Relaxed surfaces of Hf6C2N3 (P-31m)

Miller indices refer to the conventional cell with roughly a = 5.5 Å, c = 5.4 Å. A slab's termination, or an adsorbate's site, needn't be the most stable one. Unless it was free, the lattice is the bulk crystal's, which may come from another functional.

A (2-1-11) slab with Hf24N10 beyond the crystal's formula (C4Hf36N16), relaxed in r2SCAN:
56
Lattice="7.7299 0 0 1.8087 7.5153 0 0 0 27.7649" pbc="T T F"
N 0.205 0.162 7.635
Hf 8.182 2.353 7.682
Hf 6.293 4.958 7.726
Hf 4.202 7.405 7.682
Hf 5.701 0.326 8.077
Hf 3.689 2.907 8.097
Hf 1.651 5.466 8.077
N 7.761 4.093 9.001
N 5.795 6.588 9.001
Hf 0.387 0.305 10.033
Hf 6.146 2.804 9.98
Hf 4.164 5.319 9.98
N 3.829 3.017 10.218
Hf 3.52 0.759 10.419
Hf 1.561 3.245 10.419
Hf 7.337 5.781 10.427
N 7.58 1.93 11.409
N 3.65 6.918 11.409
Hf 6.035 0.729 12.463
Hf 4.051 3.192 12.459
Hf 2.121 5.697 12.463
C 3.781 0.94 12.634
C 1.799 3.456 12.634
N 7.576 5.969 12.662
Hf 1.557 1.227 12.84
Hf 7.315 3.711 12.886
Hf 5.32 6.244 12.886
N 5.68 2.432 13.882
N 3.694 4.953 13.882
Hf 4.054 1.141 14.879
Hf 2.058 3.674 14.879
Hf 7.816 6.158 14.925
N 1.798 1.416 15.103
C 7.575 3.93 15.131
C 5.593 6.445 15.131
Hf 7.253 1.688 15.302
Hf 5.322 4.193 15.306
Hf 3.338 6.656 15.302
N 5.724 0.467 16.355
N 1.794 5.456 16.355
Hf 2.036 1.604 17.338
Hf 7.812 4.141 17.346
Hf 5.854 6.626 17.346
N 5.544 4.368 17.547
Hf 8.987 7.081 17.732
Hf 5.21 2.066 17.785
Hf 3.228 4.582 17.785
N 3.579 0.797 18.764
N 1.612 3.293 18.764
Hf 7.722 1.919 19.688
Hf 5.684 4.479 19.668
Hf 3.672 7.059 19.688
Hf 3.08 2.427 20.039
Hf 8.921 5.032 20.083
N 9.168 7.223 20.13
Hf 6.98 7.496 20.083

A (2-1-11) slab with Hf36N14 beyond the crystal's formula (C8Hf60N26), relaxed in r2SCAN:
94
Lattice="7.7299 0 0 -3.6174 15.0306 0 0 0 25.3052" pbc="T T F"
Hf 4.515 12.767 7.647
N -3.451 14.943 7.61
Hf 2.344 0.192 7.662
Hf 4.449 2.612 7.73
Hf 6.365 5.149 7.71
N -1.676 7.363 7.716
Hf 0.536 7.592 7.707
Hf 2.596 10.117 7.672
Hf 3.804 7.214 8.022
Hf -2.035 9.638 8.007
Hf -0.213 2.099 8.066
Hf 1.808 4.6 8.091
Hf 0.037 12.213 8.054
Hf 2.027 14.757 8.061
N 2.04 8.53 8.911
N 4.004 11.053 8.887
N 3.951 0.97 8.985
N 5.922 3.452 9.026
Hf 2.466 12.29 9.944
Hf 2.33 2.219 9.997
Hf 4.323 4.759 10.043
Hf 0.452 9.738 9.987
Hf -3.278 14.767 10.017
Hf -1.468 7.249 10.082
N 2.024 4.529 10.206
C 3.973 7.018 10.192
C -1.807 9.537 10.169
N 0.129 12.039 10.164
Hf 5.486 1.774 10.426
Hf -0.249 4.275 10.439
Hf 1.748 6.773 10.429
Hf 3.725 9.234 10.395
Hf -2.101 11.758 10.384
Hf -0.136 14.301 10.387
N 1.799 0.588 11.403
N 3.925 13.127 11.373
N 5.869 5.548 11.478
N 0.101 8.067 11.457
Hf 4.224 6.801 12.442
Hf -1.532 9.367 12.419
Hf 0.384 11.862 12.424
Hf 2.356 14.318 12.447
Hf 0.298 1.837 12.484
Hf 2.262 4.323 12.47
C -1.849 11.6 12.619
C 0.124 14.106 12.62
N 5.756 1.555 12.653
C 0.041 4.035 12.685
C 2.014 6.541 12.686
N 3.947 9.07 12.653
Hf 3.485 1.273 12.821
Hf -2.097 13.817 12.835
Hf 5.539 3.823 12.859
Hf -0.219 6.279 12.881
Hf 1.697 8.774 12.886
Hf 3.671 11.339 12.864
N 0.064 10.074 13.848
N 2.026 12.593 13.828
N 1.983 2.522 13.902
N 3.97 5.014 13.932
Hf 6.027 1.336 14.88
Hf 0.301 3.84 14.918
Hf 2.266 6.382 14.921
Hf 4.17 8.906 14.91
Hf -1.583 11.367 14.876
Hf 0.414 13.865 14.866
N 0.036 6.101 15.141
C 1.972 8.604 15.137
C 3.922 11.123 15.113
N -1.859 13.612 15.1
Hf 1.633 10.892 15.224
Hf 1.452 0.891 15.309
Hf 3.443 3.374 15.288
Hf -0.287 8.403 15.319
Hf 3.572 13.382 15.262
Hf 5.429 5.851 15.361
N -0.168 2.14 16.32
N 1.973 14.689 16.279
N 3.891 7.088 16.418
N -1.875 9.611 16.394
Hf 3.996 1.012 17.239
Hf 5.868 3.384 17.244
Hf -1.643 13.541 17.215
Hf 0.128 5.928 17.251
Hf 2.2 8.503 17.298
Hf 4.09 10.927 17.283
Hf 7.063 0.498 17.575
Hf 1.439 2.918 17.643
Hf 5.299 8.023 17.633
Hf -0.371 10.549 17.598
N 1.841 10.777 17.589
Hf 1.53 12.992 17.595
N 3.616 3.198 17.695
Hf 3.38 5.374 17.659

A (2-1-11) slab with Hf18N3 beyond the crystal's formula (C14Hf60N24), relaxed in r2SCAN:
98
Lattice="9.5677 0 0 0 12.1435 0 0 0 25.3052" pbc="T T F"
Hf 6.349 4.367 7.65
Hf 1.546 10.575 7.591
Hf 0.001 4.276 7.666
Hf 3.238 4.317 7.67
N 4.81 5.922 7.667
Hf 4.736 10.398 7.714
Hf 7.989 10.427 7.693
C 3.148 12.014 7.66
N 9.548 12.031 7.682
Hf 1.581 1.522 7.992
Hf 4.73 1.454 8.026
Hf 8.025 1.528 7.998
Hf 3.262 7.499 7.96
Hf 9.553 7.539 8.05
Hf 6.326 7.635 8.01
N 1.58 3.729 8.902
N 7.982 3.713 8.895
N 6.391 9.769 8.914
Hf 1.646 5.703 9.969
Hf 4.787 5.683 10.044
Hf 7.925 5.691 9.988
Hf 6.413 11.741 10.005
Hf 3.127 11.78 10.016
C 3.19 7.403 10.135
Hf 9.562 11.753 10.064
C 1.592 1.269 10.176
N 4.781 1.259 10.17
C 7.96 1.269 10.169
C 6.388 7.339 10.179
N 0.003 7.354 10.165
Hf 9.566 2.805 10.39
Hf 3.163 2.865 10.411
Hf 6.391 2.856 10.397
Hf 1.595 8.94 10.404
Hf 4.817 8.872 10.415
Hf 7.952 8.939 10.427
N 6.387 4.926 11.428
N 3.177 4.951 11.423
N 1.595 11.007 11.452
N 7.961 11.007 11.45
Hf 1.624 0.925 12.432
Hf 7.943 0.918 12.426
Hf 3.157 6.995 12.399
Hf 6.411 6.984 12.422
Hf 9.565 6.999 12.444
Hf 4.78 0.932 12.452
C 6.372 2.504 12.646
C 1.589 8.588 12.636
N 0 2.513 12.653
C 3.196 2.522 12.66
N 4.784 8.584 12.653
C 7.979 8.581 12.669
Hf 1.624 4.107 12.88
Hf 4.788 4.094 12.854
Hf 7.943 4.1 12.873
Hf 0.002 10.169 12.861
Hf 3.157 10.185 12.883
Hf 6.41 10.174 12.906
N 3.181 0.1 13.878
N 6.39 0.075 13.882
N 1.606 6.162 13.855
N 7.972 6.162 13.853
Hf 0.002 2.22 14.915
Hf 3.177 2.169 14.908
Hf 6.405 2.161 14.895
Hf 1.615 8.23 14.879
Hf 7.973 8.229 14.902
Hf 4.751 8.297 14.891
C 1.608 3.757 15.136
N 4.786 3.767 15.135
C 7.975 3.756 15.129
C 3.179 9.83 15.127
N 9.565 9.815 15.14
Hf 0.005 5.416 15.241
C 6.378 9.766 15.171
Hf 3.154 5.428 15.3
Hf 6.441 5.389 15.289
Hf 1.643 11.478 15.318
Hf 4.781 11.486 15.261
Hf 7.921 11.465 15.336
N 1.586 1.312 16.41
N 7.987 1.297 16.403
N 3.177 7.4 16.392
Hf 1.542 3.498 17.307
Hf 7.986 3.503 17.313
Hf 4.837 3.572 17.28
Hf 3.241 9.534 17.295
Hf 0.015 9.63 17.256
Hf 6.305 9.67 17.345
Hf 6.329 0.708 17.635
Hf 9.566 0.749 17.639
N 0.02 5.138 17.623
C 6.42 5.155 17.645
Hf 1.579 6.742 17.612
Hf 4.832 6.77 17.591
N 4.758 11.247 17.638
Hf 3.219 0.658 17.655
Hf 8.022 6.594 17.715

A (2-1-11) slab with C2Hf12N2 beyond the crystal's formula (C8Hf30N11), relaxed in r2SCAN:
49
Lattice="7.7299 0 0 1.8087 7.5153 0 0 0 25.3052" pbc="T T F"
Hf 4.014 7.26 7.579
N 0.106 0.072 7.674
Hf 8.13 2.313 7.69
Hf 6.114 4.853 7.696
C 3.862 5.109 7.66
Hf 5.666 0.33 7.965
Hf 3.601 2.915 8.015
Hf 1.588 5.323 7.995
N 7.623 3.963 8.909
Hf 6.091 2.724 9.991
Hf 4.039 5.281 10.016
Hf 0.31 0.247 10.057
C 5.698 0.442 10.132
N 3.782 2.979 10.173
C 1.81 5.479 10.178
Hf 3.508 0.751 10.398
Hf 1.521 3.257 10.422
Hf 7.359 5.759 10.403
N 7.616 1.96 11.437
N 3.7 6.971 11.442
Hf 6.002 0.707 12.407
Hf 2.094 5.67 12.434
Hf 4.037 3.188 12.453
C 3.783 0.958 12.633
C 1.808 3.447 12.673
N 7.565 5.96 12.653
Hf 1.554 1.217 12.852
Hf 7.319 3.698 12.898
Hf 5.306 6.251 12.871
N 5.705 2.445 13.869
N 3.7 4.95 13.863
Hf 4.07 1.148 14.883
Hf 2.083 3.654 14.907
Hf 7.771 6.161 14.902
N 1.809 1.426 15.132
C 5.589 6.442 15.127
C 7.623 3.963 15.173
Hf 5.281 4.158 15.248
Hf 7.23 1.681 15.314
Hf 3.361 6.639 15.289
N 5.698 0.443 16.396
Hf 1.99 1.49 17.291
Hf 7.655 4.075 17.34
Hf 5.812 6.597 17.31
Hf 5.191 2.092 17.615
N 5.486 4.333 17.632
C 3.538 6.812 17.645
Hf 9.016 7.067 17.61
Hf 3.386 4.661 17.726

A (2-1-11) slab with Hf24N6 beyond the crystal's formula (C12Hf60N24), relaxed in r2SCAN:
96
Lattice="7.7299 0 0 -3.6174 15.0306 0 0 0 25.3052" pbc="T T F"
Hf 2.317 0.078 7.61
Hf 4.37 2.594 7.67
Hf 6.274 5.191 7.663
N -1.711 7.401 7.683
Hf 0.503 7.617 7.68
Hf 2.568 10.15 7.683
Hf 4.537 12.732 7.656
N -3.486 14.97 7.682
Hf -0.294 2.172 8.011
Hf 3.747 7.249 8.012
Hf -2.059 9.645 8
Hf -0.03 12.225 8.03
Hf 2.019 14.729 7.965
Hf 1.77 4.695 8.062
N 5.785 3.529 8.929
N 2.014 8.564 8.907
N 3.987 11.063 8.9
Hf 2.224 2.234 9.989
Hf 4.276 4.783 10.003
Hf 0.427 9.741 9.98
Hf 2.464 12.334 9.975
Hf -3.31 14.793 10.048
Hf -1.509 7.262 10.055
C 2.083 14.597 10.14
C -0.006 2.039 10.177
N 1.959 4.552 10.17
C 3.931 7.039 10.179
C -1.824 9.55 10.17
N 0.149 12.063 10.155
Hf 5.551 1.75 10.43
Hf -0.307 4.268 10.416
Hf 1.712 6.801 10.42
Hf 3.716 9.248 10.399
Hf -2.096 11.77 10.405
Hf -0.116 14.298 10.415
N 1.886 0.551 11.435
N 5.822 5.553 11.445
N 0.073 8.07 11.438
N 4.002 13.073 11.421
Hf 0.297 1.846 12.427
Hf 4.196 6.807 12.428
Hf -1.526 9.358 12.419
Hf 0.419 11.845 12.439
Hf 2.381 14.32 12.405
Hf 2.229 4.333 12.454
C -1.811 11.578 12.642
C 0.161 14.071 12.643
N 5.756 1.555 12.653
C 0.004 4.069 12.662
C 1.976 6.563 12.663
N 3.947 9.07 12.653
Hf 3.485 1.264 12.878
Hf 5.514 3.821 12.9
Hf -0.254 6.295 12.866
Hf 1.691 8.783 12.886
Hf 3.699 11.334 12.877
Hf -2.064 13.808 12.852
N 1.896 2.559 13.87
N 3.893 5.068 13.885
N 0.092 10.071 13.867
N 2.073 12.588 13.861
Hf 5.961 1.36 14.876
Hf 0.281 3.843 14.891
Hf 2.261 6.371 14.9
Hf 4.179 8.893 14.907
Hf -1.547 11.34 14.886
Hf 0.472 13.872 14.889
C 3.788 1.071 15.128
C 1.989 8.59 15.135
C 3.964 11.102 15.126
N -1.794 13.589 15.135
C 5.812 3.543 15.166
N 0.016 6.078 15.15
Hf 1.558 0.877 15.316
Hf 3.475 3.348 15.257
Hf 5.431 5.807 15.331
Hf -0.262 8.4 15.325
Hf 1.674 10.878 15.25
Hf 3.619 13.358 15.302
N 3.908 7.078 16.405
N -1.849 9.576 16.398
N 2.11 14.611 16.376
Hf -1.605 13.446 17.244
Hf 4.076 0.938 17.294
Hf 5.876 3.412 17.341
Hf 0.195 5.916 17.275
Hf 2.225 8.496 17.305
Hf 4.148 10.891 17.293
Hf 7.142 0.516 17.636
N 3.651 3.17 17.623
Hf 3.358 5.409 17.65
Hf 5.327 7.991 17.622
Hf -0.338 10.523 17.625
N 1.877 10.74 17.622
Hf 1.621 12.95 17.642
Hf 1.465 3.032 17.695

A (2-1-11) slab with Hf12N2 beyond the crystal's formula (C6Hf30N11), relaxed in r2SCAN:
47
Lattice="7.7299 0 0 1.8087 7.5153 0 0 0 25.3052" pbc="T T F"
Hf 8.23 2.258 7.614
Hf 4.176 7.343 7.65
N 0.114 0.099 7.683
Hf 6.237 4.855 7.669
Hf 5.577 0.221 8.009
Hf 3.567 2.816 8.041
Hf 1.62 5.395 7.972
N 5.653 6.456 8.923
Hf 6.088 2.684 9.986
Hf 4.083 5.276 9.99
Hf 0.313 0.237 10.05
C 1.767 5.439 10.143
C 5.755 0.469 10.174
N 3.769 2.972 10.163
Hf 3.519 0.705 10.412
Hf 1.54 3.235 10.422
Hf 7.331 5.805 10.427
N 7.638 1.962 11.436
N 3.689 6.95 11.428
Hf 6.006 0.719 12.428
Hf 4.043 3.179 12.45
Hf 2.097 5.668 12.411
C 3.775 0.951 12.653
C 1.816 3.455 12.652
N 7.565 5.96 12.653
Hf 1.548 1.226 12.856
Hf 7.315 3.686 12.878
Hf 5.302 6.253 12.894
N 5.683 2.444 13.869
N 3.711 4.97 13.877
Hf 4.052 1.17 14.884
Hf 2.072 3.7 14.893
Hf 7.799 6.116 14.878
N 1.822 1.433 15.142
C 7.566 3.937 15.131
C 5.633 6.482 15.162
Hf 7.233 1.721 15.32
Hf 5.278 4.168 15.255
Hf 3.316 6.645 15.315
N 1.746 5.464 16.382
Hf 2.024 1.589 17.265
Hf 7.744 4.184 17.296
Hf 5.78 6.525 17.333
N 5.477 4.306 17.623
Hf 8.893 7.065 17.636
Hf 5.091 2.147 17.691
Hf 3.224 4.577 17.656
